Relaxed structures from a DFT study of interstitial B at the metastable form of the coincidence interface of Al-terminated θ-CuAl2(001) with N-terminated WC-type TaN(0001)

They can include metastable forms and reference structures, such as a clean host or a free molecule. Learned potentials proposed many of the starting structures, and made any amorphous part.

A periodic cell (Al70BCu35N60Ta45), relaxed in r2SCAN with the first 48 atoms held:
211
Lattice="6.0007 6.0007 0 -12.0015 6.0007 0 1.5466 -1.2578 23.6513" pbc="T T T"
Al -7.892 7.924 0.047
Al -6.105 5.568 0.12
Cu -2.652 1.959 0.206
Cu -4.352 3.866 0.343
Cu -5.018 10.538 0.312
Cu 1.978 3.51 0.372
Ta -8.828 6.54 19.531
Ta 0.406 1.334 19.592
Ta -2.414 2.139 19.618
Ta -5.202 2.934 19.637
Ta 2.379 3.336 19.554
Ta -8.042 3.743 19.617
Ta -0.398 4.147 19.63
Ta 4.409 5.306 19.619
Ta -6.038 5.78 19.596
Ta 1.585 6.112 19.632
Ta -4.007 7.711 19.58
Ta -6.847 8.548 19.637
Ta -4.772 10.523 19.595
Ta -3.206 4.921 19.688
Ta -1.187 6.921 19.667
N 3.502 2.132 20.94
N -4.922 4.561 20.943
N -5.625 7.399 20.919
N 1.612 0.13 20.959
N -1.195 0.928 21.035
N -3.982 1.686 20.997
N 0.813 2.938 20.982
N -1.954 3.702 20.976
N 5.672 4.163 21.024
N 2.797 4.888 21.023
N -7.68 5.395 20.961
N 0.007 5.747 20.972
N -2.795 6.582 20.977
N -3.623 9.255 21.001
N -0.79 8.56 21.191
Al 0.096 -0.261 22.008
Al -0.747 2.615 22.022
Al -6.528 4.344 21.976
Al 3.145 6.457 22.017
Al -2.45 8.074 22.05
Al -5.279 8.895 21.996
Al 3.174 0.556 22.096
Al 2.391 3.307 22.133
Cu -4.434 6.116 22.146
Al 0.831 8.003 22.429
Cu -2.296 4.646 22.769
Al 0.194 5.395 22.819
Cu -0.272 2.609 0.204
Cu 0.609 7.698 0.61
Cu 4.357 4.414 0.697
Cu -1.953 4.691 0.666
Cu -8.523 5.204 0.702
Cu -5.381 7.993 0.732
Al -10.38 6.842 1.03
Al 2.31 5.921 1.415
Al -3.247 8.954 1.626
Al -3.879 6.067 1.692
Al -1.064 0.769 1.825
Al -1.264 6.971 2.044
Al 0.165 4.265 2.121
Al -3.067 2.783 2.322
Al -5.896 3.834 2.262
Al -7.14 6.76 2.304
Al -8.868 8.772 2.385
Al -5.917 9.93 2.414
Cu 0.859 1.948 3.077
Cu -8.067 4.623 3.115
Cu -2.093 4.88 3.132
Cu 0.884 7.63 3.147
Cu 3.96 4.885 3.183
Cu -5.043 7.73 3.174
Al -9.174 6.73 4.205
Al -1.131 2.778 4.375
Al 5.974 5.818 4.403
Al -3.06 6.841 4.4
Al 2.942 6.821 4.39
Al -4.098 9.816 4.386
Al -4.18 3.811 4.49
Al 1.84 3.935 4.477
Al -6.023 5.683 4.494
Al -0.074 5.757 4.53
Al -7.176 8.674 4.484
Al -1.131 8.693 4.485
Cu -8.144 4.835 5.529
Cu -2.109 4.811 5.528
Cu 0.899 1.807 5.602
Cu 3.927 4.826 5.623
Cu -5.086 7.816 5.569
Cu 0.907 7.751 5.684
Al -1.195 0.868 6.716
Al -3.019 2.827 6.695
Al 3.139 2.773 6.678
Al -4.163 5.737 6.702
Al -10.146 5.811 6.711
Al -3.072 8.791 6.749
Al -6.146 3.84 6.777
Al -0.072 3.754 6.839
Al 1.969 5.679 6.837
Al -7.082 6.828 6.803
Al -1.182 6.82 6.819
Al -6.157 9.829 6.772
B 1.409 1.912 7.613
Cu -8.215 4.816 7.977
Cu -2.082 4.764 7.97
Cu -5.052 7.879 8.021
Al 1.021 7.802 8.246
Cu -4.31 4.074 8.716
Cu -2.385 1.913 8.947
Al 4.233 5.274 8.942
Al -8.932 6.889 8.983
Al -4.963 10.524 8.975
Al 2.143 3.443 9.072
Al -6.121 5.782 9.103
Al -3.335 6.492 9.124
Cu -7.08 8.758 9.127
Al 0.085 1.385 9.158
Cu -6.7 3.234 9.209
Cu 1.769 5.867 9.342
Cu -0.884 6.62 9.33
Cu -3.157 8.947 9.28
Cu -0.333 4.038 9.385
Al 3.986 3.725 11.237
Al -9.221 4.892 11.173
Al -7.224 6.957 11.215
Al -2.268 8.013 11.242
Al -5.193 8.928 11.175
Al 1.933 1.732 11.278
Al -0.909 2.597 11.296
Al -6.347 4.139 11.347
Al 1.157 4.53 11.324
Al -1.587 5.254 11.283
Al 5.949 5.744 11.25
Al 3.135 6.578 11.26
Al 0.478 7.296 11.257
Al -4.428 6.048 11.368
N -1.229 0.931 12.326
N -7.645 5.32 12.294
N -10.422 6.11 12.32
N -5.604 7.353 12.29
N -8.42 8.119 12.32
N -3.609 9.317 12.342
N -6.408 10.126 12.318
N 0.786 2.914 12.382
N -1.963 3.748 12.419
N -4.869 4.574 12.43
N 2.803 4.897 12.354
N -0.002 5.715 12.409
N -2.79 6.51 12.37
N 1.972 7.659 12.4
N -0.786 8.505 12.364
Ta 0.375 1.323 13.813
Ta -2.436 2.141 13.785
Ta -5.195 2.924 13.792
Ta 2.392 3.318 13.82
Ta -0.408 4.122 13.848
Ta -3.214 4.908 13.799
Ta 4.383 5.328 13.808
Ta -6.029 5.739 13.815
Ta 1.592 6.115 13.838
Ta -8.821 6.52 13.789
Ta -1.204 6.919 13.841
Ta -4.008 7.732 13.805
Ta -6.812 8.531 13.791
Ta -2.019 9.722 13.803
Ta -4.815 10.524 13.794
N 1.581 0.123 15.231
N -1.223 0.931 15.245
N 3.59 2.126 15.23
N 5.587 4.128 15.235
N -4.819 4.532 15.246
N -7.623 5.324 15.238
N -5.613 7.338 15.24
N -3.614 9.328 15.238
N -4.016 1.731 15.253
N 0.786 2.921 15.254
N -2.021 3.73 15.258
N 2.793 4.926 15.255
N -0.017 5.734 15.281
N -2.815 6.525 15.258
N -0.809 8.532 15.255
Ta 0.383 1.325 16.698
Ta -2.413 2.129 16.713
Ta -5.212 2.93 16.72
Ta 2.39 3.328 16.695
Ta -8.006 3.722 16.706
Ta -0.415 4.129 16.726
Ta -3.213 4.927 16.729
Ta 4.393 5.329 16.707
Ta -6.011 5.729 16.703
Ta 1.59 6.131 16.725
Ta -8.812 6.524 16.679
Ta -1.209 6.929 16.734
Ta -4.008 7.722 16.703
Ta -6.81 8.53 16.698
Ta -4.811 10.524 16.695
N 1.578 0.131 18.108
N -1.213 0.928 18.133
N 3.587 2.137 18.105
N 0.784 2.927 18.121
N 5.591 4.131 18.135
N 2.799 4.936 18.133
N -7.617 5.331 18.119
N -5.627 7.346 18.12
N -3.608 9.328 18.124
N -4.015 1.738 18.154
N -2.02 3.735 18.161
N -4.815 4.535 18.16
N -0.012 5.739 18.159
N -2.803 6.516 18.161
N -0.81 8.538 18.157

A periodic cell (Al70BCu35N60Ta45), relaxed in r2SCAN with the first 48 atoms held:
211
Lattice="6.0007 6.0007 0 -12.0015 6.0007 0 1.5466 -1.2578 23.6513" pbc="T T T"
Al -7.892 7.924 0.047
Al -6.105 5.568 0.12
Cu -2.652 1.959 0.206
Cu -4.352 3.866 0.343
Cu -5.018 10.538 0.312
Cu 1.978 3.51 0.372
Ta -8.828 6.54 19.531
Ta 0.406 1.334 19.592
Ta -2.414 2.139 19.618
Ta -5.202 2.934 19.637
Ta 2.379 3.336 19.554
Ta -8.042 3.743 19.617
Ta -0.398 4.147 19.63
Ta 4.409 5.306 19.619
Ta -6.038 5.78 19.596
Ta 1.585 6.112 19.632
Ta -4.007 7.711 19.58
Ta -6.847 8.548 19.637
Ta -4.772 10.523 19.595
Ta -3.206 4.921 19.688
Ta -1.187 6.921 19.667
N 3.502 2.132 20.94
N -4.922 4.561 20.943
N -5.625 7.399 20.919
N 1.612 0.13 20.959
N -1.195 0.928 21.035
N -3.982 1.686 20.997
N 0.813 2.938 20.982
N -1.954 3.702 20.976
N 5.672 4.163 21.024
N 2.797 4.888 21.023
N -7.68 5.395 20.961
N 0.007 5.747 20.972
N -2.795 6.582 20.977
N -3.623 9.255 21.001
N -0.79 8.56 21.191
Al 0.096 -0.261 22.008
Al -0.747 2.615 22.022
Al -6.528 4.344 21.976
Al 3.145 6.457 22.017
Al -2.45 8.074 22.05
Al -5.279 8.895 21.996
Al 3.174 0.556 22.096
Al 2.391 3.307 22.133
Cu -4.434 6.116 22.146
Al 0.831 8.003 22.429
Cu -2.296 4.646 22.769
Al 0.194 5.395 22.819
Cu -0.262 2.58 0.209
Cu 0.61 7.689 0.607
Cu 4.334 4.406 0.681
Cu -1.944 4.664 0.651
Cu -8.521 5.169 0.684
Cu -5.349 7.965 0.706
Al -10.364 6.822 0.997
Al 2.305 5.908 1.395
Al -3.231 8.92 1.628
Al -3.882 6.012 1.696
Al -1.065 0.712 1.788
Al -1.26 6.907 2.022
Al 0.183 4.214 2.129
Al -5.879 3.785 2.248
Al -3.082 2.726 2.323
Al -7.149 6.741 2.286
Al -8.88 8.725 2.396
Al -5.988 9.824 2.38
Cu 0.843 1.882 3.029
Cu -8.045 4.6 3.076
Cu -2.07 4.816 3.096
Cu 0.875 7.538 3.14
Cu 3.933 4.839 3.18
Cu -5.047 7.675 3.151
Al -9.199 6.68 4.246
Al -1.126 2.681 4.347
Al -3.043 6.764 4.341
Al -4.116 9.818 4.27
Al -6.023 5.622 4.432
Al 5.966 5.729 4.368
Al 2.933 6.736 4.414
Al -1.131 8.632 4.43
Al -4.203 3.723 4.476
Al 1.828 3.816 4.537
Al -0.06 5.655 4.539
Al -7.202 8.611 4.527
Cu -2.1 4.711 5.472
Cu -8.12 4.788 5.485
Cu -5.092 7.733 5.516
Cu 0.89 1.677 5.561
Cu 3.956 4.705 5.632
Cu 0.864 7.644 5.663
Al -3.104 8.798 6.47
Al -3 2.654 6.598
Al -4.141 5.579 6.591
Al -1.116 0.742 6.717
Al 2.95 2.571 6.692
Al -0.008 3.594 6.799
Al -6.157 3.734 6.751
Al -10.158 5.744 6.781
Al -7.105 6.743 6.764
Al -1.274 6.754 6.829
Al 2.032 5.554 6.865
Al -6.147 9.742 6.856
Cu -1.999 4.52 7.86
Cu -4.958 7.672 7.879
Cu -8.162 4.709 7.973
Al 1.049 7.692 8.179
Cu -4.268 3.95 8.589
Cu -2.632 8.377 8.746
Cu -2.272 1.928 8.912
Al 0.334 1.393 8.975
Al 4.374 5.271 8.984
Al -8.823 6.824 9.031
Al -4.531 10.107 8.984
Al 2.262 3.429 9.077
Al -6.046 5.764 9.125
Al -3.208 6.061 9.114
Cu -6.87 8.66 9.213
Cu -6.5 3.224 9.256
Cu -0.217 3.907 9.318
Cu 1.861 5.847 9.342
Cu -0.817 6.494 9.306
B -4.322 7.756 9.801
Al 3.996 3.72 11.239
Al -9.254 4.983 11.243
Al 5.966 5.748 11.197
Al 0.469 7.35 11.239
Al -2.369 8.079 11.187
Al 1.962 1.749 11.267
Al -0.9 2.586 11.259
Al 1.171 4.545 11.309
Al -1.588 5.259 11.299
Al 3.143 6.595 11.266
Al -7.218 6.956 11.255
Al -5.216 8.923 11.324
Al -6.34 4.178 11.371
Al -4.475 6.162 11.378
N 1.569 0.137 12.341
N -1.218 0.939 12.311
N 5.598 4.142 12.335
N -7.644 5.338 12.329
N -2.806 6.545 12.348
N -0.81 8.521 12.344
N -3.584 9.341 12.33
N 3.584 2.131 12.354
N 0.795 2.92 12.358
N -1.955 3.752 12.404
N -4.864 4.62 12.434
N 2.811 4.91 12.356
N 0.002 5.731 12.388
N -5.653 7.355 12.425
N 1.972 7.676 12.39
Ta 0.376 1.338 13.807
Ta -2.434 2.155 13.775
Ta -5.196 2.941 13.783
Ta 2.391 3.332 13.82
Ta -8.016 3.732 13.811
Ta -0.407 4.134 13.835
Ta -3.215 4.925 13.79
Ta 4.386 5.342 13.807
Ta -6.031 5.75 13.848
Ta 1.591 6.131 13.829
Ta -8.824 6.536 13.812
Ta -1.209 6.937 13.823
Ta -4.008 7.744 13.828
Ta -6.82 8.544 13.829
Ta -4.815 10.543 13.811
N 1.577 0.137 15.242
N -1.224 0.943 15.242
N -4.017 1.742 15.246
N 3.583 2.139 15.248
N -2.02 3.74 15.25
N 5.586 4.144 15.249
N -3.613 9.341 15.249
N 0.783 2.933 15.253
N -4.814 4.539 15.251
N 2.792 4.94 15.253
N -7.627 5.332 15.256
N -0.018 5.745 15.271
N -2.813 6.535 15.258
N -5.616 7.348 15.265
N -0.808 8.539 15.253
Ta 0.381 1.335 16.697
Ta -2.414 2.137 16.709
Ta -5.211 2.935 16.718
Ta 2.387 3.338 16.697
Ta -8.005 3.727 16.71
Ta -0.416 4.137 16.721
Ta -3.211 4.933 16.726
Ta 4.39 5.339 16.708
Ta -6.01 5.733 16.714
Ta 1.589 6.14 16.72
Ta -8.815 6.532 16.688
Ta -1.208 6.935 16.729
Ta -4.006 7.728 16.71
Ta -6.811 8.539 16.711
Ta -4.812 10.532 16.702
N 1.576 0.136 18.112
N -1.215 0.934 18.133
N 3.584 2.143 18.11
N 0.782 2.933 18.122
N 5.59 4.138 18.14
N 2.797 4.941 18.134
N -7.618 5.334 18.124
N -5.627 7.35 18.126
N -3.608 9.332 18.128
N -4.015 1.741 18.153
N -2.02 3.739 18.16
N -4.813 4.537 18.162
N -0.013 5.742 18.157
N -2.801 6.518 18.161
N -0.808 8.54 18.158

A periodic cell (Al70BCu35N60Ta45), relaxed in r2SCAN with the first 48 atoms held:
211
Lattice="6.0007 6.0007 0 -12.0015 6.0007 0 1.5466 -1.2578 23.6513" pbc="T T T"
Al -7.892 7.924 0.047
Al -6.105 5.568 0.12
Cu -2.652 1.959 0.206
Cu -4.352 3.866 0.343
Cu -5.018 10.538 0.312
Cu 1.978 3.51 0.372
Ta -8.828 6.54 19.531
Ta 0.406 1.334 19.592
Ta -2.414 2.139 19.618
Ta -5.202 2.934 19.637
Ta 2.379 3.336 19.554
Ta -8.042 3.743 19.617
Ta -0.398 4.147 19.63
Ta 4.409 5.306 19.619
Ta -6.038 5.78 19.596
Ta 1.585 6.112 19.632
Ta -4.007 7.711 19.58
Ta -6.847 8.548 19.637
Ta -4.772 10.523 19.595
Ta -3.206 4.921 19.688
Ta -1.187 6.921 19.667
N 3.502 2.132 20.94
N -4.922 4.561 20.943
N -5.625 7.399 20.919
N 1.612 0.13 20.959
N -1.195 0.928 21.035
N -3.982 1.686 20.997
N 0.813 2.938 20.982
N -1.954 3.702 20.976
N 5.672 4.163 21.024
N 2.797 4.888 21.023
N -7.68 5.395 20.961
N 0.007 5.747 20.972
N -2.795 6.582 20.977
N -3.623 9.255 21.001
N -0.79 8.56 21.191
Al 0.096 -0.261 22.008
Al -0.747 2.615 22.022
Al -6.528 4.344 21.976
Al 3.145 6.457 22.017
Al -2.45 8.074 22.05
Al -5.279 8.895 21.996
Al 3.174 0.556 22.096
Al 2.391 3.307 22.133
Cu -4.434 6.116 22.146
Al 0.831 8.003 22.429
Cu -2.296 4.646 22.769
Al 0.194 5.395 22.819
Cu -0.267 2.593 0.223
Cu 0.604 7.692 0.596
Cu 4.33 4.406 0.678
Cu -1.944 4.666 0.662
Cu -8.52 5.159 0.679
Cu -5.355 7.964 0.706
Al -10.356 6.821 0.995
Al 2.303 5.914 1.379
Al -3.236 8.915 1.622
Al -3.877 6.017 1.688
Al -1.059 0.7 1.768
Al -1.255 6.914 2.028
Al 0.186 4.231 2.142
Al -5.873 3.775 2.239
Al -3.06 2.737 2.323
Al -7.16 6.734 2.284
Al -8.882 8.722 2.398
Al -5.999 9.816 2.378
Cu 0.838 1.881 3.026
Cu -8.044 4.589 3.075
Cu -2.07 4.832 3.122
Cu 0.899 7.528 3.12
Cu -5.051 7.668 3.135
Cu 3.927 4.84 3.177
Al -9.197 6.679 4.238
Al -4.132 9.804 4.266
Al -1.12 2.713 4.358
Al -6.025 5.619 4.427
Al 5.957 5.74 4.362
Al 2.96 6.745 4.421
Al -3.053 6.779 4.354
Al -1.114 8.622 4.41
Al -4.175 3.754 4.472
Al 1.824 3.813 4.539
Al -0.044 5.668 4.547
Al -7.216 8.618 4.535
Cu -8.135 4.759 5.473
Cu -2.091 4.759 5.514
Cu -5.125 7.727 5.503
Cu 0.884 1.686 5.557
Cu 3.953 4.709 5.637
Cu 0.913 7.653 5.634
Al -3.137 8.732 6.444
Al -2.958 2.706 6.605
Al -4.133 5.669 6.648
Al -1.118 0.754 6.718
Al 2.938 2.561 6.702
Al -6.06 3.747 6.662
Al -10.187 5.741 6.742
Al -0.054 3.59 6.815
Al -7.09 6.762 6.76
Al -1.222 6.799 6.835
Al 2.007 5.509 6.858
Al -6.158 9.722 6.88
Cu -2.007 4.629 7.929
Cu -8.12 4.686 7.851
Cu -4.99 7.716 7.958
Al 1.132 7.665 8.146
Cu -4.23 3.957 8.559
Cu -2.674 8.38 8.726
Cu -2.226 1.944 8.903
Al 0.364 1.384 8.982
Al 4.368 5.279 8.974
Al -8.837 6.738 9.034
Al -4.508 10.173 8.985
Al 2.282 3.412 9.087
Al -6.101 5.691 9.111
Cu -6.401 3.143 9.168
Al -3.339 6.184 9.174
Cu -6.926 8.671 9.224
Cu -0.21 3.934 9.319
Cu 1.871 5.822 9.343
Cu -0.844 6.553 9.306
B -8.128 4.06 9.782
Al 5.972 5.76 11.197
Al -7.212 6.961 11.242
Al 0.469 7.331 11.244
Al -2.333 8.103 11.179
Al 1.974 1.742 11.261
Al -0.892 2.586 11.254
Al 3.981 3.73 11.251
Al 1.173 4.541 11.313
Al -9.211 4.938 11.334
Al -1.591 5.266 11.278
Al 3.139 6.602 11.264
Al -5.273 8.975 11.261
Al -6.438 4.191 11.355
Al -4.456 6.056 11.401
N 1.579 0.129 12.334
N -1.219 0.939 12.31
N 5.584 4.155 12.346
N -5.615 7.362 12.332
N -0.815 8.528 12.335
N -3.624 9.306 12.336
N 3.589 2.132 12.357
N 0.798 2.917 12.36
N -1.955 3.752 12.396
N -4.901 4.579 12.437
N 2.809 4.913 12.358
N -7.629 5.375 12.417
N 0 5.727 12.389
N -2.797 6.542 12.359
N 1.968 7.675 12.391
Ta 0.377 1.337 13.806
Ta -2.435 2.155 13.773
Ta -5.203 2.936 13.784
Ta 2.391 3.332 13.822
Ta -8.022 3.731 13.824
Ta -0.409 4.133 13.833
Ta -3.218 4.918 13.789
Ta 4.384 5.344 13.809
Ta -6.03 5.75 13.849
Ta 1.59 6.13 13.83
Ta -8.821 6.541 13.824
Ta -1.211 6.934 13.823
Ta -4.008 7.739 13.816
Ta -6.815 8.545 13.817
Ta -4.822 10.537 13.814
N 1.576 0.136 15.245
N -1.224 0.944 15.242
N -4.018 1.741 15.246
N 3.586 2.141 15.249
N -2.021 3.739 15.249
N 5.584 4.143 15.249
N -3.617 9.336 15.25
N 0.782 2.933 15.252
N -4.817 4.536 15.251
N 2.791 4.939 15.255
N -7.625 5.334 15.261
N -0.02 5.743 15.271
N -2.814 6.53 15.256
N -5.614 7.349 15.26
N -0.812 8.538 15.255
Ta 0.38 1.334 16.697
Ta -2.415 2.136 16.708
Ta -5.212 2.934 16.718
Ta 2.387 3.338 16.697
Ta -8.007 3.726 16.713
Ta -0.416 4.136 16.72
Ta -3.212 4.931 16.726
Ta 4.39 5.339 16.708
Ta -6.009 5.733 16.714
Ta 1.588 6.139 16.72
Ta -8.815 6.532 16.691
Ta -1.209 6.933 16.729
Ta -4.007 7.726 16.708
Ta -6.811 8.538 16.709
Ta -4.813 10.532 16.703
N 1.575 0.136 18.113
N -1.215 0.934 18.133
N 3.585 2.143 18.11
N 0.781 2.933 18.122
N 5.59 4.137 18.139
N 2.796 4.941 18.134
N -7.618 5.334 18.125
N -5.627 7.35 18.125
N -3.609 9.331 18.128
N -4.015 1.741 18.153
N -2.02 3.738 18.16
N -4.814 4.536 18.162
N -0.013 5.741 18.158
N -2.802 6.518 18.161
N -0.809 8.539 18.158

A periodic cell (Al70BCu35N60Ta45), relaxed in r2SCAN with the first 48 atoms held:
211
Lattice="6.0007 6.0007 0 -12.0015 6.0007 0 1.5466 -1.2578 23.6513" pbc="T T T"
Al -7.892 7.924 0.047
Al -6.105 5.568 0.12
Cu -2.652 1.959 0.206
Cu -4.352 3.866 0.343
Cu -5.018 10.538 0.312
Cu 1.978 3.51 0.372
Ta -8.828 6.54 19.531
Ta 0.406 1.334 19.592
Ta -2.414 2.139 19.618
Ta -5.202 2.934 19.637
Ta 2.379 3.336 19.554
Ta -8.042 3.743 19.617
Ta -0.398 4.147 19.63
Ta 4.409 5.306 19.619
Ta -6.038 5.78 19.596
Ta 1.585 6.112 19.632
Ta -4.007 7.711 19.58
Ta -6.847 8.548 19.637
Ta -4.772 10.523 19.595
Ta -3.206 4.921 19.688
Ta -1.187 6.921 19.667
N 3.502 2.132 20.94
N -4.922 4.561 20.943
N -5.625 7.399 20.919
N 1.612 0.13 20.959
N -1.195 0.928 21.035
N -3.982 1.686 20.997
N 0.813 2.938 20.982
N -1.954 3.702 20.976
N 5.672 4.163 21.024
N 2.797 4.888 21.023
N -7.68 5.395 20.961
N 0.007 5.747 20.972
N -2.795 6.582 20.977
N -3.623 9.255 21.001
N -0.79 8.56 21.191
Al 0.096 -0.261 22.008
Al -0.747 2.615 22.022
Al -6.528 4.344 21.976
Al 3.145 6.457 22.017
Al -2.45 8.074 22.05
Al -5.279 8.895 21.996
Al 3.174 0.556 22.096
Al 2.391 3.307 22.133
Cu -4.434 6.116 22.146
Al 0.831 8.003 22.429
Cu -2.296 4.646 22.769
Al 0.194 5.395 22.819
Cu -0.26 2.568 0.225
Cu 0.595 7.694 0.612
Cu 4.337 4.396 0.682
Cu -1.961 4.667 0.666
Cu -8.528 5.164 0.693
Cu -5.382 7.974 0.726
Al -10.379 6.821 1.013
Al 2.28 5.906 1.419
Al -3.256 8.912 1.632
Al -3.9 6.037 1.693
Al -1.093 0.706 1.796
Al -1.281 6.896 2.04
Al 0.127 4.209 2.131
Al -3.135 2.702 2.334
Al -5.917 3.778 2.253
Al -7.173 6.719 2.298
Al -8.912 8.718 2.399
Al -5.989 9.844 2.403
Cu 0.789 1.876 3.044
Cu -8.091 4.581 3.1
Cu -2.155 4.804 3.122
Cu 3.906 4.834 3.171
Cu 0.832 7.551 3.173
Cu -5.083 7.673 3.172
Al -9.256 6.676 4.208
Al -1.206 2.691 4.37
Al 5.89 5.736 4.428
Al 2.898 6.74 4.407
Al -3.099 6.77 4.393
Al -4.154 9.771 4.364
Al -4.252 3.7 4.527
Al 1.745 3.808 4.493
Al -6.072 5.615 4.475
Al -0.151 5.66 4.519
Al -7.266 8.603 4.522
Al -1.188 8.629 4.471
Cu -2.196 4.712 5.527
Cu -8.192 4.777 5.504
Cu -5.146 7.744 5.543
Cu 0.791 1.72 5.592
Cu 3.855 4.705 5.635
Cu 0.816 7.646 5.718
Al 1.756 5.485 6.715
Al -4.226 5.656 6.68
Al -10.186 5.798 6.669
Al -3.147 8.77 6.7
Al -1.226 0.755 6.786
Al 2.804 2.645 6.76
Al -3.121 2.704 6.78
Al -0.224 3.607 6.831
Al -6.22 3.785 6.766
Al -1.283 6.718 6.803
Al -7.191 6.816 6.767
Al -6.168 9.756 6.792
Cu -2.158 4.715 7.982
Cu -8.255 4.773 7.961
Cu -5.065 7.759 7.951
Al 0.849 7.675 8.255
Cu -4.42 4.002 8.662
Cu 2.915 6.538 8.653
Al 0.567 1.524 8.905
Cu -1.728 2.444 8.902
Al -4.712 10.55 8.94
Al 4.759 5.148 9.026
Al -8.827 6.904 9.005
Al 2.34 3.825 9.062
Al -6.169 5.765 9.101
Al -3.409 6.383 9.142
Cu -6.741 3.237 9.241
Cu -6.932 8.647 9.218
Cu -3.144 8.794 9.215
Cu -0.127 4.234 9.308
Cu -0.98 6.612 9.36
B 1.221 5.967 9.66
Al 1.987 1.768 11.245
Al 4.022 3.735 11.242
Al -9.182 4.906 11.189
Al 3.112 6.603 11.182
Al -7.2 6.967 11.23
Al -5.178 8.94 11.176
Al -0.005 -0.211 11.252
Al -0.866 2.601 11.255
Al -1.624 5.264 11.291
Al 0.445 7.302 11.301
Al -2.289 8.032 11.257
Al -6.331 4.143 11.354
Al 1.186 4.577 11.356
Al -4.435 6.066 11.395
N -1.216 0.951 12.294
N 3.6 2.14 12.326
N 0.806 2.933 12.335
N 2.826 4.943 12.323
N -7.624 5.332 12.315
N -10.397 6.14 12.313
N -5.594 7.364 12.316
N -3.59 9.329 12.337
N -6.381 10.145 12.32
N -1.946 3.753 12.402
N -4.861 4.581 12.442
N -0.016 5.724 12.422
N -2.791 6.525 12.389
N 1.983 7.67 12.377
N -0.784 8.51 12.373
Ta 0.39 1.344 13.799
Ta -2.423 2.152 13.767
Ta -5.185 2.933 13.795
Ta 2.405 3.338 13.806
Ta -8.008 3.731 13.812
Ta -0.401 4.134 13.841
Ta -3.207 4.916 13.805
Ta 4.398 5.351 13.794
Ta -6.02 5.748 13.827
Ta 1.603 6.132 13.833
Ta -8.811 6.537 13.791
Ta -4 7.743 13.815
Ta -6.797 8.548 13.796
Ta -4.802 10.541 13.792
Ta -1.2 6.927 13.851
N 1.59 0.138 15.227
N -1.212 0.944 15.234
N -4.006 1.74 15.247
N 3.596 2.141 15.227
N 0.796 2.933 15.246
N 5.597 4.143 15.231
N 2.804 4.94 15.245
N -7.617 5.334 15.243
N -5.608 7.349 15.246
N -3.607 9.34 15.242
N -2.012 3.736 15.253
N -4.811 4.538 15.251
N -0.01 5.741 15.279
N -2.81 6.531 15.264
N -0.803 8.539 15.26
Ta 0.39 1.334 16.692
Ta -2.407 2.135 16.708
Ta -5.206 2.934 16.722
Ta 2.396 3.337 16.691
Ta -8.002 3.729 16.709
Ta -0.409 4.135 16.723
Ta -3.207 4.931 16.73
Ta 4.399 5.338 16.702
Ta -6.006 5.735 16.708
Ta 1.597 6.138 16.722
Ta -8.808 6.533 16.679
Ta -1.204 6.934 16.737
Ta -4.003 7.729 16.707
Ta -6.805 8.539 16.699
Ta -4.806 10.533 16.695
N 1.58 0.136 18.107
N -1.21 0.932 18.13
N 3.588 2.142 18.104
N 0.787 2.931 18.119
N 5.594 4.136 18.134
N 2.802 4.94 18.131
N -7.615 5.336 18.12
N -5.625 7.35 18.121
N -3.606 9.333 18.125
N -4.011 1.74 18.153
N -2.016 3.737 18.16
N -4.812 4.538 18.161
N -0.009 5.741 18.158
N -2.8 6.519 18.162
N -0.807 8.541 18.158
